Relaxed structures from a DFT study of Co at the Σ5 (210)[001] symmetric tilt grain boundary in fcc Cu

They can include metastable forms and reference structures, such as a clean host or a free molecule. Learned potentials proposed many of the starting structures, and made any amorphous part.

A periodic cell (CoCu179, net moment 1.8 μB), relaxed in r2SCAN with the first 30 atoms held:
180
Lattice="10.727 0 0 3.5757 7.9954 0 0 0 24.6857" pbc="T T T"
Cu 2.682 3.903 0
Cu 6.257 3.903 0
Cu 9.833 3.903 0
Cu 4.47 7.901 0
Cu 8.045 7.901 0
Cu 11.621 7.901 0
Cu 4.47 2.358 1.133
Cu 8.045 2.358 1.133
Cu 11.621 2.358 1.133
Cu 6.257 6.355 1.133
Cu 9.833 6.355 1.133
Cu 13.409 6.355 1.133
Cu 2.682 0.771 1.672
Cu 6.257 0.771 1.672
Cu 9.833 0.771 1.672
Cu 4.47 4.769 1.672
Cu 8.045 4.769 1.672
Cu 11.621 4.769 1.672
Cu 2.682 0.771 23.013
Cu 6.257 0.771 23.013
Cu 9.833 0.771 23.013
Cu 4.47 4.769 23.013
Cu 8.045 4.769 23.013
Cu 11.621 4.769 23.013
Cu 4.47 2.358 23.553
Cu 8.045 2.358 23.553
Cu 11.621 2.358 23.553
Cu 6.257 6.355 23.553
Cu 9.833 6.355 23.553
Cu 13.409 6.355 23.553
Cu 2.682 3.205 2.561
Cu 6.258 3.205 2.562
Cu 9.833 3.205 2.561
Cu 4.47 7.203 2.562
Cu 8.044 7.202 2.561
Cu 11.622 7.202 2.562
Cu 0.894 1.567 3.403
Cu 4.469 1.567 3.403
Cu 8.044 1.566 3.403
Cu 2.682 5.564 3.403
Cu 6.257 5.565 3.403
Cu 9.832 5.565 3.403
Cu 4.469 3.983 4.157
Cu 8.044 3.983 4.156
Cu 11.62 3.983 4.154
Cu 6.257 7.981 4.156
Cu 9.832 7.98 4.155
Cu 13.408 7.981 4.157
Cu 2.682 2.385 4.965
Cu 6.257 2.385 4.968
Cu 9.831 2.385 4.965
Cu 4.469 6.384 4.967
Cu 8.044 6.383 4.968
Cu 11.62 6.383 4.967
Cu 0.892 0.782 5.783
Cu 4.47 0.78 5.781
Cu 8.043 0.779 5.781
Cu 2.681 4.779 5.78
Cu 6.256 4.778 5.782
Cu 9.831 4.779 5.78
Cu 4.47 3.181 6.558
Cu 8.043 3.182 6.558
Cu 11.62 3.182 6.555
Cu 6.257 7.18 6.557
Cu 9.832 7.179 6.559
Cu 13.407 7.178 6.557
Cu 2.68 1.577 7.37
Cu 6.256 1.577 7.374
Cu 9.832 1.577 7.37
Cu 4.47 5.575 7.372
Cu 8.042 5.576 7.372
Cu 11.619 5.573 7.373
Cu 2.681 3.979 8.181
Cu 6.256 3.975 8.184
Cu 9.831 3.979 8.181
Cu 4.469 7.975 8.182
Cu 8.043 7.975 8.183
Cu 11.619 7.974 8.184
Cu 4.464 2.395 8.937
Cu 8.047 2.395 8.937
Co 11.62 2.396 8.945
Cu 6.256 6.391 8.938
Cu 9.83 6.395 8.938
Cu 13.407 6.394 8.937
Cu 2.678 0.758 9.78
Cu 6.254 0.76 9.779
Cu 9.832 0.758 9.78
Cu 4.467 4.755 9.78
Cu 8.043 4.756 9.78
Cu 11.619 4.76 9.779
Cu 2.676 3.192 10.665
Cu 6.255 3.191 10.665
Cu 9.835 3.192 10.664
Cu 4.468 7.189 10.662
Cu 8.043 7.189 10.666
Cu 11.618 7.191 10.666
Cu 0.891 1.599 11.221
Cu 4.466 1.605 11.209
Cu 8.043 1.606 11.21
Cu 2.68 5.604 11.211
Cu 6.254 5.6 11.21
Cu 9.83 5.602 11.211
Cu 2.679 0.051 12.345
Cu 6.254 0.056 12.341
Cu 9.829 0.052 12.345
Cu 11.618 4.048 12.34
Cu 4.467 4.053 12.342
Cu 8.042 4.052 12.342
Cu 0.891 1.604 13.485
Cu 4.467 1.605 13.475
Cu 8.042 1.604 13.475
Cu 2.679 5.601 13.476
Cu 6.255 5.604 13.476
Cu 9.83 5.602 13.476
Cu 2.68 3.192 14.018
Cu 6.254 3.193 14.018
Cu 9.829 3.192 14.019
Cu 4.466 7.19 14.018
Cu 8.044 7.19 14.018
Cu 11.617 7.189 14.017
Cu 2.681 0.759 14.907
Cu 6.255 0.759 14.906
Cu 9.828 0.758 14.907
Cu 4.467 4.758 14.906
Cu 8.042 4.757 14.906
Cu 11.618 4.755 14.904
Cu 4.467 2.398 15.747
Cu 8.042 2.398 15.747
Cu 6.255 6.396 15.747
Cu 9.83 6.395 15.747
Cu 13.406 6.395 15.747
Cu 11.618 2.399 15.751
Cu 2.68 3.978 16.501
Cu 6.255 3.978 16.501
Cu 9.83 3.978 16.501
Cu 4.467 7.976 16.5
Cu 8.043 7.975 16.502
Cu 11.618 7.975 16.501
Cu 2.68 1.579 17.312
Cu 6.256 1.579 17.313
Cu 9.831 1.579 17.312
Cu 4.468 5.577 17.313
Cu 8.043 5.576 17.313
Cu 11.619 5.576 17.311
Cu 4.468 3.183 18.127
Cu 8.044 3.183 18.127
Cu 11.619 3.184 18.128
Cu 6.256 7.181 18.127
Cu 9.832 7.181 18.127
Cu 13.407 7.181 18.127
Cu 0.893 0.781 18.903
Cu 4.468 0.781 18.903
Cu 8.044 0.781 18.903
Cu 2.681 4.779 18.903
Cu 6.256 4.779 18.903
Cu 9.832 4.778 18.903
Cu 2.681 2.386 19.717
Cu 6.256 2.386 19.717
Cu 9.832 2.386 19.717
Cu 4.469 6.383 19.717
Cu 8.044 6.383 19.717
Cu 11.62 6.383 19.717
Cu 4.469 3.984 20.529
Cu 8.045 3.984 20.529
Cu 11.621 3.984 20.529
Cu 6.257 7.982 20.529
Cu 9.833 7.982 20.529
Cu 13.408 7.982 20.529
Cu 0.894 1.566 21.282
Cu 4.469 1.566 21.282
Cu 8.045 1.566 21.282
Cu 2.682 5.564 21.282
Cu 6.258 5.564 21.282
Cu 9.833 5.564 21.282
Cu 2.682 3.205 22.123
Cu 6.257 3.205 22.123
Cu 9.833 3.205 22.123
Cu 4.47 7.203 22.123
Cu 8.045 7.202 22.123
Cu 11.621 7.202 22.123

A periodic cell (CoCu179, net moment 1.9 μB), relaxed in r2SCAN with the first 30 atoms held:
180
Lattice="10.727 0 0 3.5757 7.9954 0 0 0 24.6857" pbc="T T T"
Cu 2.682 3.903 0
Cu 6.257 3.903 0
Cu 9.833 3.903 0
Cu 4.47 7.901 0
Cu 8.045 7.901 0
Cu 11.621 7.901 0
Cu 4.47 2.358 1.133
Cu 8.045 2.358 1.133
Cu 11.621 2.358 1.133
Cu 6.257 6.355 1.133
Cu 9.833 6.355 1.133
Cu 13.409 6.355 1.133
Cu 2.682 0.771 1.672
Cu 6.257 0.771 1.672
Cu 9.833 0.771 1.672
Cu 4.47 4.769 1.672
Cu 8.045 4.769 1.672
Cu 11.621 4.769 1.672
Cu 2.682 0.771 23.013
Cu 6.257 0.771 23.013
Cu 9.833 0.771 23.013
Cu 4.47 4.769 23.013
Cu 8.045 4.769 23.013
Cu 11.621 4.769 23.013
Cu 4.47 2.358 23.553
Cu 8.045 2.358 23.553
Cu 11.621 2.358 23.553
Cu 6.257 6.355 23.553
Cu 9.833 6.355 23.553
Cu 13.409 6.355 23.553
Cu 2.682 3.205 2.561
Cu 6.257 3.205 2.562
Cu 9.833 3.205 2.562
Cu 4.469 7.203 2.561
Cu 8.045 7.202 2.562
Cu 11.621 7.202 2.561
Cu 0.893 1.566 3.403
Cu 4.469 1.566 3.403
Cu 8.045 1.566 3.403
Cu 2.682 5.564 3.404
Cu 6.256 5.564 3.403
Cu 9.832 5.564 3.403
Cu 4.469 3.982 4.156
Cu 8.044 3.982 4.156
Cu 11.62 3.982 4.155
Cu 6.257 7.98 4.156
Cu 9.832 7.98 4.156
Cu 13.408 7.98 4.156
Cu 2.68 2.384 4.967
Cu 6.256 2.384 4.968
Cu 9.832 2.384 4.967
Cu 4.469 6.382 4.968
Cu 8.044 6.382 4.968
Cu 11.62 6.381 4.966
Cu 0.892 0.779 5.781
Cu 4.468 0.779 5.782
Cu 8.044 0.779 5.781
Cu 2.68 4.776 5.782
Cu 6.256 4.778 5.782
Cu 9.832 4.777 5.78
Cu 4.468 3.18 6.557
Cu 8.044 3.179 6.557
Cu 11.619 3.181 6.557
Cu 6.255 7.18 6.56
Cu 9.833 7.177 6.558
Cu 13.406 7.177 6.558
Cu 2.68 1.577 7.373
Cu 6.256 1.575 7.371
Cu 9.83 1.575 7.371
Cu 4.465 5.57 7.372
Cu 8.044 5.573 7.37
Cu 11.62 5.572 7.372
Cu 2.68 3.972 8.188
Cu 6.256 3.974 8.182
Cu 9.83 3.975 8.182
Cu 4.466 7.971 8.183
Cu 8.044 7.971 8.184
Cu 11.619 7.974 8.183
Cu 4.469 2.392 8.938
Cu 8.043 2.394 8.937
Cu 11.617 2.392 8.938
Cu 6.254 6.388 8.934
Cu 9.833 6.39 8.937
Cu 13.405 6.39 8.937
Co 2.678 0.753 9.789
Cu 6.254 0.756 9.779
Cu 9.83 0.756 9.778
Cu 4.466 4.754 9.78
Cu 8.043 4.757 9.777
Cu 11.618 4.753 9.777
Cu 2.679 3.188 10.671
Cu 6.26 3.195 10.665
Cu 9.825 3.194 10.664
Cu 4.462 7.188 10.67
Cu 8.047 7.19 10.67
Cu 11.618 7.188 10.664
Cu 0.882 1.609 11.215
Cu 4.474 1.61 11.216
Cu 8.043 1.601 11.209
Cu 2.675 5.598 11.21
Cu 6.255 5.606 11.207
Cu 9.833 5.6 11.21
Cu 2.679 0.052 12.343
Cu 6.258 0.052 12.345
Cu 9.826 0.052 12.345
Cu 4.468 4.056 12.343
Cu 8.041 4.052 12.341
Cu 11.616 4.051 12.345
Cu 0.894 1.602 13.479
Cu 4.464 1.602 13.48
Cu 8.043 1.603 13.475
Cu 2.68 5.602 13.476
Cu 6.256 5.6 13.475
Cu 9.829 5.602 13.476
Cu 2.679 3.192 14.018
Cu 6.254 3.189 14.014
Cu 9.831 3.189 14.015
Cu 4.467 7.187 14.022
Cu 8.042 7.187 14.023
Cu 11.618 7.188 14.021
Cu 2.679 0.755 14.91
Cu 6.255 0.757 14.906
Cu 9.831 0.756 14.906
Cu 4.467 4.753 14.906
Cu 8.043 4.752 14.905
Cu 11.618 4.754 14.905
Cu 4.467 2.395 15.749
Cu 8.042 2.394 15.747
Cu 11.618 2.395 15.749
Cu 6.255 6.392 15.747
Cu 9.831 6.392 15.748
Cu 13.406 6.392 15.748
Cu 2.679 3.976 16.501
Cu 6.255 3.975 16.5
Cu 9.831 3.975 16.5
Cu 4.467 7.973 16.503
Cu 8.044 7.973 16.503
Cu 11.619 7.973 16.502
Cu 2.68 1.577 17.314
Cu 6.256 1.576 17.313
Cu 9.831 1.577 17.312
Cu 4.468 5.574 17.312
Cu 8.044 5.574 17.312
Cu 11.619 5.574 17.313
Cu 4.468 3.182 18.128
Cu 8.044 3.181 18.127
Cu 11.619 3.181 18.128
Cu 6.256 7.179 18.127
Cu 9.832 7.179 18.127
Cu 13.407 7.179 18.128
Cu 0.893 0.779 18.903
Cu 4.468 0.779 18.903
Cu 8.044 0.779 18.903
Cu 2.681 4.777 18.903
Cu 6.256 4.777 18.903
Cu 9.832 4.777 18.903
Cu 2.681 2.384 19.718
Cu 6.257 2.384 19.718
Cu 9.832 2.384 19.718
Cu 4.469 6.382 19.717
Cu 8.044 6.382 19.717
Cu 11.62 6.382 19.718
Cu 4.469 3.983 20.529
Cu 8.045 3.983 20.529
Cu 11.62 3.983 20.529
Cu 6.257 7.98 20.529
Cu 9.833 7.981 20.529
Cu 13.408 7.98 20.529
Cu 0.894 1.565 21.283
Cu 4.47 1.565 21.282
Cu 8.045 1.565 21.283
Cu 2.682 5.563 21.282
Cu 6.258 5.563 21.282
Cu 9.833 5.563 21.282
Cu 2.682 3.204 22.123
Cu 6.258 3.204 22.123
Cu 9.833 3.204 22.124
Cu 4.47 7.202 22.123
Cu 8.045 7.202 22.123
Cu 11.621 7.202 22.123

A periodic cell (CoCu179, net moment 1.9 μB), relaxed in r2SCAN with the first 30 atoms held:
180
Lattice="10.727 0 0 3.5757 7.9954 0 0 0 24.6857" pbc="T T T"
Cu 2.682 3.903 0
Cu 6.257 3.903 0
Cu 9.833 3.903 0
Cu 4.47 7.901 0
Cu 8.045 7.901 0
Cu 11.621 7.901 0
Cu 4.47 2.358 1.133
Cu 8.045 2.358 1.133
Cu 11.621 2.358 1.133
Cu 6.257 6.355 1.133
Cu 9.833 6.355 1.133
Cu 13.409 6.355 1.133
Cu 2.682 0.771 1.672
Cu 6.257 0.771 1.672
Cu 9.833 0.771 1.672
Cu 4.47 4.769 1.672
Cu 8.045 4.769 1.672
Cu 11.621 4.769 1.672
Cu 2.682 0.771 23.013
Cu 6.257 0.771 23.013
Cu 9.833 0.771 23.013
Cu 4.47 4.769 23.013
Cu 8.045 4.769 23.013
Cu 11.621 4.769 23.013
Cu 4.47 2.358 23.553
Cu 8.045 2.358 23.553
Cu 11.621 2.358 23.553
Cu 6.257 6.355 23.553
Cu 9.833 6.355 23.553
Cu 13.409 6.355 23.553
Cu 2.682 3.205 2.562
Cu 6.258 3.205 2.563
Cu 9.833 3.204 2.563
Cu 4.469 7.202 2.562
Cu 8.045 7.202 2.562
Cu 11.621 7.202 2.562
Cu 0.893 1.566 3.403
Cu 4.469 1.566 3.403
Cu 8.045 1.566 3.403
Cu 2.681 5.564 3.403
Cu 6.257 5.564 3.404
Cu 9.832 5.564 3.403
Cu 4.469 3.982 4.157
Cu 8.045 3.982 4.157
Cu 11.619 3.982 4.156
Cu 6.256 7.979 4.156
Cu 9.833 7.98 4.157
Cu 13.407 7.98 4.157
Cu 2.68 2.383 4.967
Cu 6.257 2.383 4.968
Cu 9.832 2.383 4.969
Cu 4.468 6.381 4.967
Cu 8.045 6.382 4.969
Cu 11.62 6.38 4.968
Cu 0.891 0.778 5.782
Cu 4.468 0.779 5.78
Cu 8.045 0.778 5.783
Cu 2.68 4.775 5.782
Cu 6.256 4.776 5.782
Cu 9.832 4.775 5.783
Cu 4.468 3.179 6.558
Cu 8.045 3.178 6.558
Cu 11.618 3.178 6.558
Cu 6.255 7.177 6.558
Cu 9.833 7.177 6.558
Cu 13.407 7.176 6.558
Cu 2.679 1.575 7.371
Cu 6.257 1.575 7.373
Cu 9.831 1.573 7.378
Cu 4.468 5.572 7.372
Cu 8.043 5.571 7.372
Cu 11.619 5.572 7.373
Cu 2.679 3.974 8.182
Cu 6.256 3.974 8.182
Cu 9.831 3.97 8.191
Cu 4.467 7.973 8.183
Cu 8.043 7.97 8.178
Cu 11.619 7.971 8.185
Cu 4.467 2.392 8.936
Cu 8.046 2.393 8.941
Cu 11.616 2.395 8.941
Cu 6.254 6.39 8.936
Cu 9.83 6.387 8.936
Cu 13.408 6.389 8.937
Cu 2.683 0.754 9.773
Cu 6.249 0.75 9.775
Cu 9.831 0.75 9.786
Cu 4.468 4.751 9.777
Cu 8.042 4.755 9.78
Cu 11.617 4.756 9.781
Cu 2.678 3.191 10.664
Cu 6.255 3.188 10.664
Co 9.83 3.19 10.7
Cu 4.471 7.182 10.665
Cu 8.037 7.19 10.663
Cu 11.619 7.184 10.667
Cu 0.905 1.59 11.208
Cu 4.465 1.604 11.209
Cu 8.029 1.589 11.208
Cu 2.683 5.6 11.209
Cu 6.253 5.596 11.21
Cu 9.826 5.61 11.211
Cu 2.681 0.049 12.343
Cu 6.248 0.052 12.342
Cu 9.832 0.058 12.342
Cu 4.466 4.051 12.342
Cu 8.034 4.053 12.345
Cu 11.624 4.057 12.344
Cu 0.893 1.61 13.473
Cu 4.465 1.606 13.475
Cu 8.041 1.609 13.473
Cu 2.682 5.608 13.476
Cu 6.252 5.604 13.477
Cu 9.83 5.602 13.476
Cu 2.681 3.197 14.021
Cu 6.251 3.194 14.021
Cu 9.83 3.196 14.003
Cu 4.467 7.195 14.02
Cu 8.041 7.191 14.021
Cu 11.618 7.193 14.016
Cu 2.678 0.762 14.905
Cu 6.255 0.761 14.904
Cu 9.83 0.764 14.904
Cu 4.466 4.76 14.909
Cu 8.041 4.758 14.906
Cu 11.62 4.76 14.906
Cu 4.466 2.399 15.747
Cu 8.043 2.4 15.744
Cu 11.617 2.401 15.744
Cu 6.254 6.398 15.748
Cu 9.831 6.397 15.746
Cu 13.406 6.4 15.747
Cu 2.679 3.98 16.502
Cu 6.255 3.979 16.502
Cu 9.831 3.978 16.497
Cu 4.467 7.978 16.501
Cu 8.043 7.978 16.5
Cu 11.619 7.978 16.5
Cu 2.679 1.581 17.312
Cu 6.256 1.58 17.311
Cu 9.831 1.581 17.312
Cu 4.467 5.579 17.313
Cu 8.044 5.578 17.312
Cu 11.619 5.578 17.311
Cu 4.468 3.185 18.127
Cu 8.044 3.184 18.126
Cu 11.618 3.184 18.126
Cu 6.256 7.183 18.127
Cu 9.832 7.183 18.126
Cu 13.406 7.183 18.127
Cu 0.892 0.782 18.902
Cu 4.468 0.782 18.902
Cu 8.044 0.782 18.902
Cu 2.68 4.78 18.903
Cu 6.256 4.78 18.902
Cu 9.832 4.779 18.901
Cu 2.68 2.387 19.717
Cu 6.257 2.386 19.716
Cu 9.832 2.386 19.717
Cu 4.469 6.384 19.717
Cu 8.045 6.384 19.716
Cu 11.62 6.384 19.717
Cu 4.469 3.985 20.529
Cu 8.045 3.985 20.528
Cu 11.62 3.985 20.529
Cu 6.257 7.983 20.529
Cu 9.833 7.982 20.529
Cu 13.408 7.982 20.529
Cu 0.894 1.567 21.282
Cu 4.47 1.567 21.282
Cu 8.045 1.567 21.282
Cu 2.682 5.564 21.282
Cu 6.258 5.564 21.282
Cu 9.833 5.564 21.282
Cu 2.682 3.205 22.123
Cu 6.258 3.205 22.123
Cu 9.833 3.205 22.123
Cu 4.47 7.203 22.123
Cu 8.045 7.203 22.123
Cu 11.621 7.203 22.124

A periodic cell (CoCu179, net moment 1.8 μB), relaxed in r2SCAN with the first 30 atoms held:
180
Lattice="10.727 0 0 3.5757 7.9954 0 0 0 24.6857" pbc="T T T"
Cu 2.682 3.903 0
Cu 6.257 3.903 0
Cu 9.833 3.903 0
Cu 4.47 7.901 0
Cu 8.045 7.901 0
Cu 11.621 7.901 0
Cu 4.47 2.358 1.133
Cu 8.045 2.358 1.133
Cu 11.621 2.358 1.133
Cu 6.257 6.355 1.133
Cu 9.833 6.355 1.133
Cu 13.409 6.355 1.133
Cu 2.682 0.771 1.672
Cu 6.257 0.771 1.672
Cu 9.833 0.771 1.672
Cu 4.47 4.769 1.672
Cu 8.045 4.769 1.672
Cu 11.621 4.769 1.672
Cu 2.682 0.771 23.013
Cu 6.257 0.771 23.013
Cu 9.833 0.771 23.013
Cu 4.47 4.769 23.013
Cu 8.045 4.769 23.013
Cu 11.621 4.769 23.013
Cu 4.47 2.358 23.553
Cu 8.045 2.358 23.553
Cu 11.621 2.358 23.553
Cu 6.257 6.355 23.553
Cu 9.833 6.355 23.553
Cu 13.409 6.355 23.553
Cu 2.682 3.206 2.562
Cu 6.257 3.206 2.562
Cu 9.833 3.205 2.561
Cu 4.469 7.204 2.562
Cu 8.046 7.204 2.561
Cu 11.621 7.204 2.561
Cu 0.893 1.568 3.403
Cu 4.469 1.569 3.403
Cu 8.045 1.569 3.403
Cu 2.681 5.566 3.403
Cu 6.257 5.566 3.402
Cu 9.833 5.566 3.403
Cu 4.468 3.986 4.156
Cu 8.045 3.986 4.156
Cu 11.62 3.984 4.156
Cu 6.257 7.983 4.156
Cu 9.832 7.983 4.156
Cu 13.407 7.983 4.156
Cu 2.681 2.388 4.968
Cu 6.256 2.388 4.967
Cu 9.832 2.387 4.968
Cu 4.468 6.386 4.967
Cu 8.044 6.386 4.966
Cu 11.621 6.385 4.967
Cu 0.893 0.784 5.782
Cu 4.469 0.785 5.782
Cu 8.043 0.784 5.782
Cu 2.679 4.781 5.782
Cu 6.256 4.783 5.78
Cu 9.833 4.781 5.783
Cu 4.469 3.187 6.557
Cu 8.044 3.186 6.557
Cu 11.619 3.183 6.56
Cu 6.257 7.184 6.556
Cu 9.832 7.181 6.555
Cu 13.406 7.184 6.557
Cu 2.683 1.581 7.373
Cu 6.256 1.581 7.371
Cu 9.828 1.581 7.372
Cu 4.467 5.583 7.37
Cu 8.045 5.58 7.372
Cu 11.619 5.578 7.374
Cu 2.68 3.982 8.181
Cu 6.256 3.986 8.179
Cu 9.831 3.981 8.184
Cu 4.467 7.983 8.182
Cu 8.049 7.978 8.18
Cu 11.614 7.977 8.181
Cu 4.474 2.403 8.935
Cu 8.036 2.402 8.936
Cu 11.619 2.391 8.942
Cu 6.256 6.404 8.935
Cu 9.832 6.395 8.94
Cu 13.405 6.4 8.937
Cu 2.687 0.768 9.78
Cu 6.255 0.762 9.779
Cu 9.822 0.768 9.779
Cu 4.471 4.772 9.772
Cu 8.034 4.768 9.779
Cu 11.622 4.755 9.785
Cu 2.697 3.204 10.653
Cu 6.253 3.205 10.663
Cu 9.815 3.201 10.653
Cu 4.466 7.23 10.658
Cu 8.044 7.195 10.667
Cu 11.618 7.193 10.667
Cu 4.471 1.612 11.212
Cu 8.037 1.612 11.211
Cu 2.691 5.617 11.211
Cu 6.243 5.621 11.212
Cu 9.829 5.604 11.211
Co 0.89 1.671 11.26
Cu 2.675 0.065 12.341
Cu 6.254 0.053 12.342
Cu 9.833 0.066 12.341
Cu 11.621 4.05 12.339
Cu 4.467 4.05 12.344
Cu 8.038 4.053 12.341
Cu 0.892 1.576 13.52
Cu 4.466 1.596 13.478
Cu 8.042 1.597 13.478
Cu 2.674 5.591 13.477
Cu 6.258 5.589 13.478
Cu 9.831 5.591 13.477
Cu 2.676 3.179 14.016
Cu 6.254 3.182 14.019
Cu 9.833 3.179 14.012
Cu 4.467 7.17 14.015
Cu 8.044 7.179 14.014
Cu 11.616 7.179 14.013
Cu 2.688 0.744 14.916
Cu 6.254 0.749 14.906
Cu 9.821 0.744 14.915
Cu 4.465 4.745 14.906
Cu 8.045 4.744 14.907
Cu 11.617 4.745 14.909
Cu 4.468 2.389 15.75
Cu 8.041 2.389 15.75
Cu 6.256 6.383 15.748
Cu 9.83 6.384 15.748
Cu 13.404 6.383 15.748
Cu 11.617 2.391 15.766
Cu 2.68 3.969 16.503
Cu 6.255 3.969 16.503
Cu 9.829 3.969 16.503
Cu 4.467 7.966 16.498
Cu 8.047 7.965 16.503
Cu 11.615 7.964 16.503
Cu 2.682 1.57 17.316
Cu 6.256 1.571 17.315
Cu 9.828 1.57 17.317
Cu 4.468 5.569 17.313
Cu 8.043 5.568 17.314
Cu 11.619 5.567 17.314
Cu 4.468 3.177 18.129
Cu 8.043 3.176 18.13
Cu 11.619 3.177 18.134
Cu 6.256 7.174 18.127
Cu 9.831 7.173 18.129
Cu 13.407 7.174 18.127
Cu 0.892 0.774 18.903
Cu 4.469 0.775 18.904
Cu 8.043 0.774 18.905
Cu 2.681 4.773 18.904
Cu 6.256 4.773 18.904
Cu 9.831 4.772 18.905
Cu 2.681 2.38 19.719
Cu 6.256 2.381 19.719
Cu 9.831 2.38 19.72
Cu 4.469 6.379 19.718
Cu 8.044 6.378 19.718
Cu 11.62 6.378 19.718
Cu 4.469 3.98 20.53
Cu 8.044 3.981 20.531
Cu 11.621 3.981 20.532
Cu 6.257 7.978 20.529
Cu 9.832 7.977 20.53
Cu 13.408 7.977 20.529
Cu 0.894 1.563 21.283
Cu 4.469 1.563 21.283
Cu 8.045 1.563 21.283
Cu 2.682 5.561 21.283
Cu 6.257 5.561 21.283
Cu 9.833 5.561 21.283
Cu 2.682 3.203 22.124
Cu 6.257 3.203 22.124
Cu 9.833 3.203 22.124
Cu 4.47 7.201 22.124
Cu 8.045 7.201 22.124
Cu 11.621 7.201 22.124

A periodic cell (CoCu179, net moment 2 μB), relaxed in r2SCAN with the first 30 atoms held:
180
Lattice="10.727 0 0 3.5757 7.9954 0 0 0 24.6857" pbc="T T T"
Cu 2.682 3.903 0
Cu 6.257 3.903 0
Cu 9.833 3.903 0
Cu 4.47 7.901 0
Cu 8.045 7.901 0
Cu 11.621 7.901 0
Cu 4.47 2.358 1.133
Cu 8.045 2.358 1.133
Cu 11.621 2.358 1.133
Cu 6.257 6.355 1.133
Cu 9.833 6.355 1.133
Cu 13.409 6.355 1.133
Cu 2.682 0.771 1.672
Cu 6.257 0.771 1.672
Cu 9.833 0.771 1.672
Cu 4.47 4.769 1.672
Cu 8.045 4.769 1.672
Cu 11.621 4.769 1.672
Cu 2.682 0.771 23.013
Cu 6.257 0.771 23.013
Cu 9.833 0.771 23.013
Cu 4.47 4.769 23.013
Cu 8.045 4.769 23.013
Cu 11.621 4.769 23.013
Cu 4.47 2.358 23.553
Cu 8.045 2.358 23.553
Cu 11.621 2.358 23.553
Cu 6.257 6.355 23.553
Cu 9.833 6.355 23.553
Cu 13.409 6.355 23.553
Cu 2.682 3.205 2.561
Cu 6.258 3.205 2.562
Cu 9.833 3.204 2.561
Cu 4.47 7.202 2.562
Cu 8.045 7.202 2.562
Cu 11.621 7.202 2.561
Cu 0.893 1.566 3.402
Cu 4.47 1.566 3.403
Cu 8.044 1.565 3.402
Cu 2.681 5.563 3.403
Cu 6.257 5.564 3.403
Cu 9.832 5.564 3.403
Cu 4.469 3.982 4.156
Cu 8.044 3.982 4.156
Cu 11.62 3.982 4.155
Cu 6.257 7.98 4.156
Cu 9.833 7.979 4.156
Cu 13.407 7.979 4.156
Cu 2.681 2.384 4.963
Cu 6.258 2.383 4.967
Cu 9.831 2.383 4.967
Cu 4.468 6.381 4.968
Cu 8.045 6.381 4.967
Cu 11.62 6.38 4.967
Cu 0.891 0.778 5.78
Cu 4.469 0.779 5.78
Cu 8.044 0.777 5.782
Cu 2.681 4.775 5.782
Cu 6.256 4.776 5.781
Cu 9.831 4.776 5.781
Cu 4.469 3.179 6.556
Cu 8.044 3.179 6.558
Cu 11.618 3.178 6.555
Cu 6.256 7.177 6.557
Cu 9.833 7.176 6.558
Cu 13.406 7.175 6.558
Cu 2.679 1.577 7.363
Cu 6.257 1.573 7.372
Cu 9.83 1.573 7.371
Cu 4.468 5.571 7.372
Cu 8.043 5.572 7.372
Cu 11.619 5.57 7.372
Cu 2.678 3.971 8.183
Cu 6.257 3.974 8.182
Cu 9.831 3.973 8.181
Cu 4.466 7.971 8.179
Cu 8.045 7.971 8.179
Cu 11.619 7.969 8.186
Cu 4.47 2.391 8.933
Cu 8.044 2.388 8.938
Cu 11.615 2.393 8.935
Cu 6.255 6.39 8.936
Cu 9.831 6.387 8.937
Cu 13.407 6.387 8.937
Cu 6.253 0.749 9.779
Cu 9.832 0.75 9.78
Cu 2.679 0.764 9.756
Cu 4.466 4.746 9.776
Cu 8.043 4.747 9.775
Cu 11.618 4.752 9.78
Cu 2.678 3.189 10.67
Cu 6.254 3.178 10.661
Cu 9.832 3.184 10.667
Cu 4.477 7.181 10.66
Cu 8.034 7.181 10.662
Cu 11.617 7.183 10.671
Cu 0.897 1.596 11.207
Cu 4.46 1.597 11.207
Cu 8.043 1.595 11.209
Cu 2.683 5.599 11.209
Cu 6.255 5.584 11.206
Cu 9.826 5.595 11.209
Cu 6.245 0.05 12.342
Co 2.68 0.068 12.345
Cu 9.839 0.051 12.342
Cu 4.47 4.046 12.342
Cu 8.04 4.044 12.342
Cu 11.617 4.052 12.342
Cu 0.894 1.602 13.479
Cu 4.465 1.604 13.479
Cu 8.043 1.603 13.474
Cu 2.682 5.604 13.475
Cu 6.255 5.598 13.476
Cu 9.828 5.601 13.475
Cu 2.679 3.194 14.012
Cu 6.255 3.188 14.023
Cu 9.831 3.19 14.017
Cu 4.472 7.188 14.025
Cu 8.037 7.188 14.023
Cu 11.617 7.189 14.013
Cu 2.679 0.77 14.925
Cu 6.255 0.756 14.906
Cu 9.83 0.757 14.906
Cu 4.466 4.753 14.908
Cu 8.043 4.754 14.908
Cu 11.618 4.757 14.904
Cu 8.043 2.395 15.747
Cu 11.615 2.4 15.75
Cu 6.255 6.397 15.747
Cu 9.831 6.393 15.747
Cu 13.406 6.393 15.747
Cu 4.469 2.399 15.752
Cu 2.678 3.976 16.501
Cu 6.257 3.979 16.502
Cu 9.83 3.978 16.502
Cu 4.465 7.976 16.504
Cu 8.045 7.976 16.505
Cu 11.619 7.973 16.5
Cu 2.68 1.581 17.32
Cu 6.258 1.578 17.313
Cu 9.83 1.578 17.313
Cu 4.468 5.576 17.312
Cu 8.043 5.577 17.312
Cu 11.619 5.574 17.312
Cu 4.47 3.184 18.129
Cu 8.044 3.183 18.127
Cu 11.618 3.183 18.13
Cu 6.256 7.181 18.128
Cu 9.833 7.181 18.127
Cu 13.406 7.179 18.127
Cu 0.891 0.78 18.904
Cu 4.47 0.781 18.904
Cu 8.044 0.78 18.903
Cu 2.681 4.777 18.903
Cu 6.256 4.779 18.903
Cu 9.831 4.778 18.903
Cu 2.681 2.386 19.721
Cu 6.258 2.385 19.718
Cu 9.831 2.385 19.718
Cu 4.468 6.383 19.718
Cu 8.045 6.383 19.718
Cu 11.62 6.382 19.718
Cu 4.47 3.984 20.53
Cu 8.045 3.984 20.529
Cu 11.62 3.984 20.53
Cu 6.257 7.982 20.53
Cu 9.833 7.981 20.529
Cu 13.408 7.981 20.53
Cu 0.893 1.566 21.283
Cu 4.47 1.566 21.283
Cu 8.045 1.566 21.283
Cu 2.682 5.563 21.282
Cu 6.257 5.564 21.282
Cu 9.833 5.564 21.283
Cu 2.682 3.205 22.125
Cu 6.258 3.205 22.124
Cu 9.833 3.205 22.124
Cu 4.469 7.203 22.124
Cu 8.045 7.202 22.124
Cu 11.621 7.202 22.124
